Relaxed structures from a DFT study of S on Si's site at the quadruple Shockley stacking fault (4,4) on (0001) in SiC (P63mc); 4H polytype

They can include metastable forms, forms that only their symmetry keeps from distorting, and reference structures, such as a clean host or a free molecule. Many lattices were held, and may come from another functional. Learned potentials proposed many of the starting structures, and made any amorphous part.

A periodic cell with the fault and a point defect at one site (144 C, 1 S and 143 Si atoms), relaxed in r2SCAN:
288
Lattice="9.2277 -5.3276 0 0 10.6552 0 0 0 30.1986" pbc="T T T"
Si 9.217 -5.313 0.002
Si 7.682 -2.666 0.016
Si 3.068 0.027 0.001
Si 6.152 -0.002 0.012
Si 9.224 0.005 0.015
Si 1.453 2.711 0.011
Si 4.585 2.654 0.001
Si 7.682 2.673 0.009
Si 3.057 5.327 0.001
Si 6.14 5.329 0.006
Si 1.529 7.999 0.006
Si 4.6 7.991 0.009
C 1.204 2.855 1.757
C 9.216 -5.31 1.897
C 7.606 -2.678 1.907
C 3.139 -0.01 1.945
C 6.16 -0.007 1.907
C 9.196 0.076 1.907
C 4.652 2.61 1.945
C 7.687 2.689 1.903
C 3.053 5.326 1.897
C 6.124 5.306 1.901
C 1.542 8.023 1.901
C 4.59 7.978 1.903
Si 9.185 -3.51 2.488
Si 1.514 -0.865 2.534
Si 4.662 -0.926 2.548
Si 7.699 -0.895 2.517
Si 6.207 1.75 2.548
Si 9.219 1.816 2.527
Si 4.58 4.446 2.534
Si 1.479 4.453 2.488
Si 7.68 4.451 2.525
Si 3.06 7.103 2.525
Si 6.112 7.087 2.528
S 3.276 1.658 2.619
C 1.548 -0.89 4.412
C 4.638 -0.911 4.427
C 7.702 -0.897 4.413
C 3.158 1.727 4.42
C 0.007 1.773 4.396
C 6.182 1.764 4.426
C 1.541 4.432 4.396
C 4.62 4.429 4.412
C 7.696 4.436 4.413
C 0.013 7.108 4.417
C 3.081 7.097 4.413
C 6.153 7.087 4.417
Si 7.7 -4.445 5.039
Si 1.528 0.878 5.024
Si 0.013 3.542 5.035
Si 6.167 3.543 5.046
Si 3.078 3.563 5.024
Si 1.546 6.207 5.039
Si 4.618 6.209 5.048
Si 0.006 8.876 5.048
Si 3.089 8.868 5.047
Si 6.174 -1.797 5.051
Si 4.681 0.847 5.075
Si 7.718 0.876 5.051
C 7.704 -4.448 6.934
C 6.168 -1.789 6.942
C 1.56 0.886 6.917
C 7.708 0.878 6.942
C 0.011 3.544 6.932
C 3.088 3.531 6.917
C 6.164 3.542 6.938
C 1.551 6.205 6.934
C 4.623 6.204 6.938
C 0.013 8.874 6.938
C 3.089 8.871 6.938
C 4.64 0.871 6.953
Si 1.552 -0.894 7.557
Si 4.631 -0.904 7.571
Si 7.705 -0.898 7.564
Si 0.013 1.771 7.555
Si 3.095 1.763 7.559
Si 6.173 1.767 7.571
Si 1.548 4.428 7.555
Si 4.625 4.428 7.557
Si 7.702 4.433 7.563
Si 0.016 7.095 7.563
Si 3.086 7.093 7.563
Si 6.165 7.091 7.563
C 1.548 -0.892 9.444
C 7.701 -0.896 9.45
C 0.012 1.768 9.443
C 3.087 1.768 9.444
C 1.55 4.431 9.443
C 4.621 4.43 9.444
C 7.699 4.432 9.448
C 0.012 7.097 9.449
C 3.086 7.096 9.449
C 6.162 7.094 9.449
C 4.625 -0.898 9.454
C 6.165 1.769 9.453
Si 7.7 -2.672 10.075
Si 0.009 -0.006 10.074
Si 3.086 -0.008 10.076
Si 6.163 -0.008 10.079
Si 1.548 2.656 10.073
Si 4.624 2.656 10.076
Si 7.702 2.658 10.079
Si 0.011 5.32 10.074
Si 3.085 5.32 10.074
Si 6.16 5.319 10.075
Si 1.548 7.986 10.075
Si 4.624 7.982 10.079
C 7.697 -2.67 11.961
C 0.007 -0.005 11.961
C 3.083 -0.005 11.962
C 6.159 -0.005 11.964
C 1.545 2.659 11.96
C 4.62 2.658 11.962
C 7.697 2.659 11.964
C 0.008 5.323 11.961
C 3.082 5.322 11.961
C 6.157 5.321 11.962
C 1.545 7.988 11.962
C 4.621 7.985 11.964
Si 3.083 -1.78 12.59
Si 6.159 -1.781 12.59
Si 1.544 0.883 12.589
Si 4.62 0.883 12.59
Si 7.697 0.883 12.59
Si 0.007 3.547 12.588
Si 3.082 3.547 12.589
Si 6.158 3.546 12.59
Si 1.544 6.211 12.589
Si 4.62 6.21 12.59
Si 7.696 6.21 12.589
Si 0.007 8.875 12.59
C 3.079 -1.779 14.475
C 6.155 -1.779 14.476
C 1.541 0.885 14.475
C 4.617 0.885 14.475
C 7.694 0.885 14.475
C 0.003 3.549 14.474
C 3.079 3.549 14.475
C 6.155 3.549 14.475
C 1.541 6.213 14.475
C 4.617 6.212 14.476
C 7.693 6.212 14.475
C 0.004 8.877 14.476
Si 1.541 -0.89 15.108
Si 4.617 -0.891 15.108
Si 7.693 -0.891 15.108
Si 0.003 1.773 15.107
Si 3.079 1.773 15.108
Si 6.155 1.773 15.108
Si 1.541 4.437 15.107
Si 4.617 4.437 15.108
Si 7.693 4.437 15.108
Si 0.003 7.101 15.108
Si 3.079 7.101 15.108
Si 6.155 7.1 15.108
C 1.539 -0.889 16.999
C 4.615 -0.889 16.999
C 7.691 -0.889 16.999
C 0.001 1.775 16.999
C 3.076 1.775 16.999
C 6.153 1.775 16.999
C 1.539 4.438 16.999
C 4.614 4.438 16.999
C 7.69 4.438 16.999
C 0.001 7.102 16.999
C 3.076 7.102 16.999
C 6.152 7.102 16.999
Si 7.69 -4.441 17.625
Si 3.076 -1.777 17.625
Si 6.152 -1.777 17.625
Si 1.538 0.887 17.625
Si 4.614 0.887 17.625
Si 7.69 0.887 17.625
Si 0 3.551 17.625
Si 3.076 3.551 17.625
Si 6.152 3.551 17.625
Si 1.538 6.215 17.625
Si 4.614 6.215 17.625
Si 0 8.878 17.625
C 7.688 -4.44 19.511
C 3.074 -1.776 19.511
C 6.15 -1.776 19.511
C 9.226 -1.776 19.511
C 1.536 0.888 19.511
C 4.612 0.888 19.511
C 7.688 0.888 19.511
C 3.074 3.552 19.511
C 6.15 3.552 19.511
C 9.226 3.552 19.511
C 1.536 6.215 19.511
C 4.612 6.216 19.511
Si 4.612 -2.663 20.139
Si 7.688 -2.664 20.14
Si 3.074 0 20.14
Si 6.15 0 20.14
Si 9.226 0 20.14
Si 1.536 2.664 20.14
Si 4.612 2.664 20.14
Si 7.687 2.664 20.139
Si 3.074 5.328 20.14
Si 6.15 5.328 20.139
Si 9.226 5.328 20.14
Si 1.536 7.992 20.14
C 4.61 -2.662 22.025
C 7.686 -2.663 22.026
C 3.073 0.001 22.026
C 6.148 0.001 22.026
C 9.224 0.001 22.026
C 1.535 2.664 22.026
C 4.61 2.665 22.026
C 7.685 2.664 22.025
C 3.073 5.329 22.026
C 6.148 5.329 22.026
C 9.224 5.328 22.026
C 1.534 7.992 22.026
Si 9.224 -3.551 22.653
Si 4.61 -0.886 22.655
Si 7.685 -0.887 22.654
Si 3.072 1.777 22.654
Si 6.147 1.777 22.654
Si 9.222 1.778 22.653
Si 1.534 4.441 22.653
Si 4.61 4.441 22.654
Si 7.686 4.44 22.653
Si 3.073 7.105 22.653
Si 6.147 7.105 22.653
Si 1.534 9.768 22.654
C 9.221 -3.551 24.538
C 1.533 -0.886 24.54
C 4.608 -0.885 24.542
C 7.683 -0.885 24.54
C 3.071 1.778 24.54
C 6.145 1.777 24.542
C 9.22 1.779 24.538
C 1.533 4.442 24.538
C 4.609 4.441 24.54
C 7.683 4.44 24.538
C 3.071 7.107 24.538
C 6.143 7.106 24.538
Si 3.071 -1.773 25.173
Si 6.145 -1.773 25.174
Si 9.221 -1.773 25.169
Si 1.533 0.89 25.172
Si 4.607 0.891 25.176
Si 7.683 0.89 25.174
Si 3.07 3.553 25.172
Si 6.145 3.553 25.173
Si 9.222 3.556 25.173
Si 1.531 6.222 25.167
Si 4.606 6.216 25.173
Si 7.68 6.216 25.167
C 3.07 -1.771 27.067
C 6.143 -1.772 27.069
C 9.219 -1.773 27.057
C 1.529 0.892 27.063
C 4.602 0.893 27.072
C 7.681 0.891 27.069
C 3.067 3.555 27.063
C 6.143 3.552 27.067
C 9.221 3.559 27.067
C 1.527 6.227 27.052
C 4.602 6.215 27.068
C 7.672 6.216 27.052
Si 9.209 -3.554 27.677
Si 1.533 -0.88 27.692
Si 4.606 -0.883 27.695
Si 7.685 -0.887 27.693
Si 3.06 1.783 27.698
Si 6.142 1.778 27.695
Si 9.22 1.782 27.69
Si 4.603 4.437 27.693
Si 7.68 4.445 27.689
Si 1.529 4.454 27.677
Si 3.064 7.106 27.689
Si 6.14 7.104 27.69
C 9.196 -3.562 29.539
C 1.53 4.47 29.539
C 1.536 -0.878 29.589
C 4.602 -0.88 29.59
C 7.685 -0.887 29.579
C 3.041 1.794 29.598
C 6.137 1.779 29.59
C 9.216 1.787 29.575
C 4.603 4.433 29.589
C 7.678 4.444 29.576
C 3.065 7.108 29.576
C 6.135 7.105 29.576

A periodic cell with the fault and a point defect at one site (144 C, 1 S and 143 Si atoms), relaxed in r2SCAN:
288
Lattice="9.2277 -5.3276 0 0 10.6552 0 0 0 30.1986" pbc="T T T"
Si 4.618 -2.658 0.003
Si 7.692 -2.658 0.009
Si 6.16 0.012 0.004
Si 4.655 2.687 0.041
Si 7.694 2.661 0.011
Si 0.007 5.328 0.003
Si 3.091 5.329 0.004
Si 6.152 5.332 0.011
Si 9.225 5.326 0.007
Si 1.544 7.99 0.009
C 4.765 2.75 1.84
C 7.683 -2.652 1.901
C 4.606 -2.637 1.898
C 3.045 -0.029 1.911
C 6.167 0.014 1.897
C 1.498 2.651 1.911
C 7.731 2.653 1.902
C 0.02 5.307 1.898
C 3.096 5.333 1.897
C 9.217 5.321 1.897
C 6.164 5.368 1.902
C 1.546 7.979 1.901
Si 9.185 -3.575 2.543
Si 6.151 -3.533 2.522
Si 4.648 -0.868 2.529
Si 7.697 -0.884 2.523
Si 6.149 1.809 2.498
Si 4.642 4.42 2.498
Si 7.68 4.433 2.516
Si 1.572 4.459 2.53
Si 0.016 7.092 2.522
Si 3.084 7.107 2.523
Si 1.497 9.741 2.543
S 2.65 1.529 2.707
C 9.206 -3.553 4.423
C 6.144 -3.546 4.411
C 4.61 -0.884 4.408
C 7.69 -0.888 4.41
C 3.04 1.755 4.445
C 6.158 1.777 4.401
C 1.54 4.433 4.408
C 4.619 4.443 4.401
C 7.685 4.437 4.41
C 0.002 7.093 4.411
C 3.076 7.102 4.41
C 1.526 9.748 4.423
Si 6.153 -1.776 5.043
Si 9.22 -1.779 5.045
Si 4.642 0.885 5.028
Si 7.688 0.887 5.037
Si 6.147 3.549 5.035
Si 9.216 3.538 5.047
Si 3.088 3.577 5.028
Si 1.539 6.216 5.043
Si 4.613 6.214 5.037
Si 7.672 6.211 5.047
Si 3.07 8.873 5.045
Si 1.489 0.859 5.06
C 6.146 -1.777 6.934
C 9.222 -1.78 6.936
C 1.519 0.876 6.947
C 4.6 0.889 6.92
C 7.683 0.884 6.932
C 3.071 3.538 6.92
C 6.147 3.548 6.931
C 9.219 3.544 6.939
C 1.534 6.21 6.934
C 4.607 6.211 6.932
C 7.679 6.211 6.939
C 3.07 8.876 6.936
Si 9.215 -3.556 7.567
Si 4.607 -0.891 7.556
Si 7.684 -0.89 7.56
Si 3.062 1.767 7.557
Si 6.146 1.775 7.554
Si 9.221 1.769 7.561
Si 1.532 4.434 7.556
Si 4.611 4.434 7.554
Si 7.682 4.435 7.562
Si 3.072 7.099 7.56
Si 6.143 7.1 7.561
Si 1.528 9.758 7.566
C 4.61 -0.888 9.443
C 7.686 -0.891 9.446
C 3.071 1.772 9.443
C 6.146 1.772 9.442
C 9.224 1.771 9.447
C 1.536 4.435 9.443
C 4.608 4.436 9.442
C 7.685 4.436 9.448
C 3.072 7.101 9.446
C 6.146 7.102 9.447
C 9.221 -3.554 9.451
C 1.533 9.762 9.451
Si 7.684 -2.666 10.076
Si 3.071 -0.003 10.073
Si 6.148 -0.002 10.072
Si 9.225 -0.004 10.073
Si 1.533 2.66 10.073
Si 4.609 2.661 10.071
Si 7.685 2.66 10.072
Si 3.073 5.325 10.072
Si 6.147 5.325 10.073
Si 9.223 5.324 10.076
Si 1.534 7.987 10.076
Si 4.609 7.99 10.073
C 7.686 -2.665 11.962
C 3.073 -0.002 11.96
C 6.149 -0.001 11.96
C 9.226 -0.003 11.96
C 1.536 2.662 11.96
C 4.611 2.662 11.958
C 7.687 2.661 11.96
C 3.074 5.326 11.96
C 6.149 5.326 11.96
C 9.225 5.326 11.962
C 1.535 7.989 11.962
C 4.611 7.991 11.96
Si 6.149 -1.777 12.588
Si 9.225 -1.778 12.588
Si 1.536 0.886 12.587
Si 4.612 0.886 12.587
Si 7.688 0.886 12.587
Si 3.074 3.55 12.587
Si 6.149 3.55 12.586
Si 9.225 3.549 12.588
Si 1.536 6.213 12.588
Si 4.611 6.214 12.587
Si 7.687 6.214 12.588
Si 3.073 8.878 12.588
C 6.15 -1.776 14.474
C 9.227 -1.777 14.474
C 1.537 0.887 14.473
C 4.613 0.887 14.473
C 7.689 0.887 14.473
C 3.075 3.551 14.473
C 6.15 3.551 14.473
C 9.226 3.551 14.473
C 1.537 6.214 14.474
C 4.613 6.215 14.473
C 7.688 6.215 14.473
C 3.075 8.879 14.473
Si 9.226 -3.553 15.105
Si 4.613 -0.888 15.105
Si 7.689 -0.889 15.105
Si 3.075 1.775 15.105
Si 6.151 1.775 15.105
Si 9.227 1.775 15.105
Si 1.537 4.439 15.105
Si 4.613 4.439 15.105
Si 7.688 4.439 15.105
Si 3.075 7.103 15.105
Si 6.151 7.103 15.105
Si 1.537 9.766 15.105
C 6.151 -3.552 16.997
C 1.537 -0.888 16.997
C 4.613 -0.888 16.997
C 7.689 -0.888 16.997
C -0.001 1.776 16.997
C 3.075 1.776 16.997
C 6.151 1.776 16.997
C 1.537 4.439 16.997
C 4.613 4.44 16.997
C 7.689 4.439 16.997
C -0.001 7.103 16.997
C 3.075 7.103 16.997
Si 7.689 -4.44 17.623
Si 3.075 -1.776 17.623
Si 6.151 -1.776 17.623
Si 1.537 0.888 17.623
Si 4.613 0.888 17.623
Si 7.689 0.888 17.623
Si 0 3.552 17.623
Si 3.076 3.552 17.623
Si 6.151 3.552 17.623
Si 1.538 6.215 17.623
Si 4.613 6.215 17.623
Si -0.001 8.879 17.623
C 7.69 -4.439 19.509
C 3.076 -1.775 19.509
C 6.152 -1.776 19.509
C 1.538 0.888 19.509
C 4.614 0.888 19.509
C 7.69 0.888 19.509
C 0 3.552 19.509
C 3.076 3.552 19.509
C 6.152 3.552 19.509
C 1.538 6.216 19.509
C 4.614 6.216 19.509
C 0 8.88 19.509
Si 4.614 -2.663 20.137
Si 7.69 -2.663 20.137
Si 0 0.001 20.137
Si 3.076 0.001 20.137
Si 6.152 0 20.137
Si 1.538 2.664 20.137
Si 4.614 2.664 20.137
Si 7.69 2.664 20.137
Si 0 5.328 20.137
Si 3.076 5.328 20.137
Si 6.152 5.328 20.137
Si 1.538 7.992 20.137
C 4.615 -2.663 22.024
C 7.691 -2.663 22.024
C 0.001 0.001 22.024
C 3.077 0.001 22.024
C 6.153 0.001 22.024
C 1.539 2.665 22.024
C 4.615 2.665 22.024
C 7.691 2.665 22.024
C 0.001 5.329 22.024
C 3.077 5.329 22.024
C 6.153 5.328 22.024
C 1.539 7.993 22.024
Si 6.154 -3.551 22.651
Si 1.539 -0.887 22.652
Si 4.615 -0.887 22.651
Si 7.691 -0.887 22.651
Si 0.001 1.777 22.652
Si 3.077 1.777 22.651
Si 6.153 1.777 22.651
Si 1.539 4.441 22.651
Si 4.615 4.441 22.651
Si 7.691 4.441 22.651
Si 0.002 7.105 22.651
Si 3.077 7.105 22.651
C 6.155 -3.55 24.537
C 1.54 -0.886 24.539
C 4.616 -0.886 24.538
C 7.692 -0.887 24.537
C 0.003 1.777 24.539
C 3.078 1.777 24.537
C 6.154 1.777 24.537
C 1.54 4.441 24.538
C 4.616 4.442 24.537
C 7.693 4.441 24.538
C 0.003 7.106 24.537
C 3.078 7.106 24.537
Si 7.693 -4.438 25.171
Si 3.078 -1.774 25.17
Si 6.154 -1.773 25.169
Si 1.541 0.89 25.172
Si 4.616 0.89 25.169
Si 7.694 0.889 25.167
Si 0.002 3.553 25.17
Si 3.079 3.553 25.169
Si 6.154 3.553 25.169
Si 1.541 6.217 25.169
Si 4.617 6.219 25.167
Si 0.003 8.881 25.171
C 7.694 -4.437 27.065
C 3.079 -1.773 27.063
C 6.155 -1.772 27.062
C 1.544 0.892 27.066
C 4.618 0.891 27.061
C 7.697 0.889 27.056
C 0.004 3.553 27.063
C 3.08 3.554 27.061
C 6.155 3.554 27.058
C 1.543 6.217 27.062
C 4.618 6.221 27.056
C 0.004 8.882 27.065
Si 6.155 -3.548 27.687
Si 1.542 -0.885 27.689
Si 4.617 -0.884 27.685
Si 7.694 -0.884 27.686
Si 0.004 1.778 27.689
Si 3.085 1.781 27.691
Si 6.16 1.777 27.685
Si 1.543 4.44 27.685
Si 4.619 4.446 27.685
Si 7.69 4.44 27.688
Si 0.005 7.104 27.687
Si 3.082 7.105 27.686
C 6.157 -3.545 29.572
C 1.547 -0.882 29.582
C 4.617 -0.882 29.577
C 7.696 -0.885 29.573
C 0.01 1.78 29.582
C 3.098 1.788 29.585
C 6.166 1.773 29.556
C 1.545 4.439 29.577
C 7.691 4.44 29.573
C 4.619 4.453 29.556
C 0.009 7.104 29.572
C 3.082 7.107 29.573
Si 3.086 0.022 30.185
Si 1.563 2.661 30.185

A periodic cell with the fault and a point defect at one site (144 C, 1 S and 143 Si atoms), relaxed in r2SCAN:
288
Lattice="9.2277 -5.3276 0 0 10.6552 0 0 0 30.1986" pbc="T T T"
Si 4.609 -2.66 0.024
Si 7.672 -2.668 0.046
Si 3.082 0.019 0.046
Si 6.152 0.001 0.02
Si 1.557 2.66 0.046
Si 4.62 2.668 0.024
Si 7.704 2.651 0.046
Si 0 5.322 0.024
Si 3.077 5.329 0.02
Si 6.147 5.347 0.046
Si 1.525 7.979 0.046
C 4.613 -2.662 1.911
C 7.69 -2.666 1.919
C 3.074 0.003 1.919
C 6.152 0.001 1.909
C 1.539 2.662 1.919
C 4.616 2.666 1.911
C 7.693 2.666 1.919
C 0.001 5.327 1.911
C 3.077 5.329 1.909
C 6.155 5.33 1.919
C 1.536 7.994 1.919
C 0 0.001 2.007
Si 6.154 -3.551 2.547
Si 1.501 -0.865 2.542
Si 4.611 -0.886 2.542
Si 7.692 -0.891 2.542
Si 0.001 1.733 2.542
Si 3.075 1.776 2.547
Si 6.155 1.78 2.542
Si 1.537 4.437 2.542
Si 4.618 4.441 2.542
Si 7.728 4.462 2.542
Si 0.001 7.106 2.547
Si 3.074 7.107 2.542
C 6.153 -3.551 4.427
C 1.551 -0.894 4.441
C 4.616 -0.888 4.425
C 7.691 -0.885 4.425
C 0.001 1.792 4.441
C 3.076 1.777 4.427
C 6.151 1.776 4.425
C 1.538 4.443 4.425
C 4.613 4.439 4.425
C 7.677 4.433 4.441
C 0.001 7.105 4.427
C 3.079 7.104 4.425
Si 7.695 -4.441 5.058
Si 3.077 -1.775 5.063
Si 6.154 -1.775 5.057
Si 1.534 0.886 5.058
Si 4.614 0.888 5.057
Si 7.69 0.89 5.057
Si 0.001 3.554 5.063
Si 3.075 3.553 5.057
Si 6.151 3.552 5.063
Si 1.539 6.218 5.057
Si 4.615 6.215 5.057
Si 0.001 8.886 5.058
C 6.154 -1.775 6.949
C 4.614 0.887 6.949
C 7.689 0.89 6.949
C 3.075 3.553 6.949
C 1.54 6.218 6.949
C 4.615 6.215 6.949
C 7.69 -4.438 6.951
C 3.082 -1.778 6.954
C 1.539 0.889 6.951
C 6.147 3.55 6.954
C 0.001 3.559 6.954
C 0.001 8.88 6.951
Si 6.154 -3.552 7.572
Si 1.54 -0.888 7.571
Si 4.616 -0.888 7.574
Si 7.691 -0.885 7.574
Si 0.001 1.778 7.571
Si 3.075 1.776 7.572
Si 6.15 1.776 7.574
Si 1.538 4.443 7.574
Si 4.613 4.439 7.574
Si 7.689 4.44 7.571
Si 0.001 7.106 7.572
Si 3.079 7.104 7.574
C 6.152 -3.551 9.459
C 1.539 -0.887 9.458
C 4.615 -0.887 9.46
C 7.69 -0.886 9.46
C 0.001 1.777 9.459
C 3.077 1.777 9.458
C 6.152 1.776 9.46
C 1.539 4.441 9.46
C 4.613 4.441 9.46
C 7.69 4.44 9.458
C 0.001 7.104 9.458
C 3.077 7.103 9.46
Si 4.614 -2.663 10.084
Si 7.69 -2.663 10.083
Si 0 0.001 10.082
Si 3.076 0.001 10.083
Si 6.152 0.001 10.085
Si 1.539 2.665 10.083
Si 4.614 2.664 10.083
Si 7.69 2.665 10.083
Si 0 5.329 10.084
Si 3.076 5.328 10.085
Si 6.152 5.328 10.083
Si 1.539 7.992 10.083
C 4.614 -2.663 11.971
C 7.69 -2.663 11.97
C 0 0 11.97
C 3.076 0.001 11.97
C 6.152 0 11.971
C 1.538 2.664 11.97
C 4.614 2.664 11.97
C 7.69 2.664 11.97
C 0 5.328 11.97
C 3.076 5.328 11.971
C 6.152 5.328 11.97
C 1.538 7.992 11.97
Si 7.69 -4.439 12.593
Si 3.076 -1.775 12.593
Si 6.152 -1.776 12.594
Si 1.538 0.888 12.593
Si 4.614 0.888 12.594
Si 7.69 0.888 12.594
Si 0 3.552 12.594
Si 3.076 3.552 12.594
Si 6.152 3.552 12.593
Si 1.538 6.216 12.594
Si 4.614 6.216 12.594
Si 0 8.88 12.593
C 7.69 -4.44 14.48
C 3.076 -1.776 14.48
C 6.152 -1.776 14.48
C 1.538 0.888 14.48
C 4.614 0.888 14.48
C 7.69 0.888 14.48
C 0 3.552 14.48
C 3.076 3.552 14.48
C 6.152 3.552 14.48
C 1.538 6.216 14.48
C 4.614 6.216 14.48
C 0 8.879 14.48
Si 6.152 -3.552 15.109
Si 1.538 -0.888 15.109
Si 4.614 -0.888 15.109
Si 7.69 -0.888 15.109
Si 0 1.776 15.109
Si 3.076 1.776 15.109
Si 6.152 1.776 15.109
Si 1.538 4.44 15.109
Si 4.614 4.44 15.109
Si 7.69 4.44 15.109
Si 0 7.104 15.109
Si 3.076 7.104 15.109
C 6.152 -3.552 17.001
C 1.538 -0.888 17.001
C 4.614 -0.888 17.001
C 7.69 -0.888 17.001
C 0 1.776 17.001
C 3.076 1.776 17.001
C 6.152 1.776 17.001
C 1.538 4.439 17.001
C 4.614 4.44 17.001
C 7.69 4.44 17.001
C 0 7.103 17.001
C 3.076 7.103 17.001
Si 7.69 -4.44 17.623
Si 3.076 -1.776 17.623
Si 6.152 -1.776 17.623
Si 1.538 0.888 17.623
Si 4.614 0.888 17.623
Si 7.69 0.888 17.623
Si 0 3.551 17.623
Si 3.076 3.552 17.623
Si 6.152 3.552 17.623
Si 1.538 6.215 17.623
Si 4.614 6.215 17.623
Si 0 8.879 17.623
C 7.69 -4.44 19.51
C 3.076 -1.776 19.51
C 6.152 -1.776 19.51
C 1.538 0.888 19.51
C 4.614 0.888 19.51
C 7.69 0.887 19.51
C 0 3.551 19.51
C 3.076 3.551 19.51
C 6.153 3.552 19.51
C 1.538 6.215 19.51
C 4.614 6.216 19.51
C 0 8.879 19.51
Si 4.613 -2.664 20.134
Si 7.69 -2.664 20.135
Si 0 0 20.134
Si 3.077 0 20.135
Si 6.152 0 20.134
Si 1.539 2.664 20.134
Si 4.615 2.664 20.134
Si 7.69 2.663 20.134
Si 0 5.327 20.134
Si 3.076 5.327 20.134
Si 6.152 5.328 20.134
Si 1.538 7.991 20.134
C 4.613 -2.663 22.022
C 7.689 -2.664 22.022
C 0 0 22.022
C 3.077 0 22.022
C 6.152 0 22.021
C 1.539 2.664 22.022
C 4.616 2.665 22.021
C 7.69 2.663 22.022
C 0 5.326 22.022
C 3.076 5.327 22.021
C 6.152 5.328 22.022
C 1.538 7.99 22.022
Si 6.15 -3.55 22.645
Si 1.539 -0.888 22.645
Si 4.615 -0.887 22.646
Si 7.689 -0.888 22.646
Si 0 1.776 22.644
Si 3.079 1.777 22.645
Si 6.152 1.775 22.646
Si 1.539 4.44 22.646
Si 4.613 4.44 22.646
Si 7.689 4.439 22.644
Si 0 7.101 22.645
Si 3.076 7.102 22.646
C 6.148 -3.549 24.53
C 1.54 -0.889 24.531
C 4.616 -0.886 24.534
C 7.688 -0.887 24.533
C 0 1.778 24.531
C 3.08 1.779 24.53
C 6.152 1.774 24.533
C 1.54 4.441 24.534
C 4.613 4.441 24.533
C 7.689 4.439 24.531
C 0 7.099 24.53
C 3.076 7.102 24.533
Si 7.684 -4.436 25.152
Si 3.081 -1.779 25.159
Si 6.151 -1.775 25.167
Si 1.544 0.892 25.152
Si 4.615 0.889 25.167
Si 7.69 0.887 25.167
Si 6.147 3.549 25.158
Si 0 3.558 25.158
Si 3.077 3.553 25.167
Si 1.538 6.215 25.167
Si 4.613 6.216 25.167
Si 0 8.873 25.152
C 7.677 -4.432 27.041
C 3.082 -1.778 27.046
C 1.552 0.896 27.041
C 6.146 3.549 27.046
C 0 3.559 27.046
C 0.001 8.865 27.041
C 6.15 -1.774 27.064
C 4.617 0.89 27.064
C 7.69 0.886 27.064
C 3.078 3.554 27.064
C 1.539 6.214 27.064
C 4.612 6.217 27.064
Si 1.535 -0.885 27.633
Si 0 1.773 27.633
Si 7.693 4.442 27.633
Si 6.148 -3.549 27.684
Si 4.61 -0.886 27.686
Si 7.691 -0.892 27.686
Si 3.08 1.779 27.684
Si 6.156 1.78 27.685
Si 1.537 4.436 27.686
Si 4.619 4.442 27.686
Si 0 7.099 27.684
Si 3.073 7.107 27.686
C 1.562 -0.9 29.533
C 0.001 1.804 29.533
C 7.667 4.427 29.533
C 6.153 -3.551 29.578
C 4.6 -0.885 29.577
C 7.696 -0.9 29.577
S 0 0.001 29.609
C 3.076 1.777 29.578
C 6.161 1.788 29.577
C 1.533 4.427 29.577
C 4.628 4.443 29.577
C 0.001 7.105 29.578
C 3.068 7.116 29.577
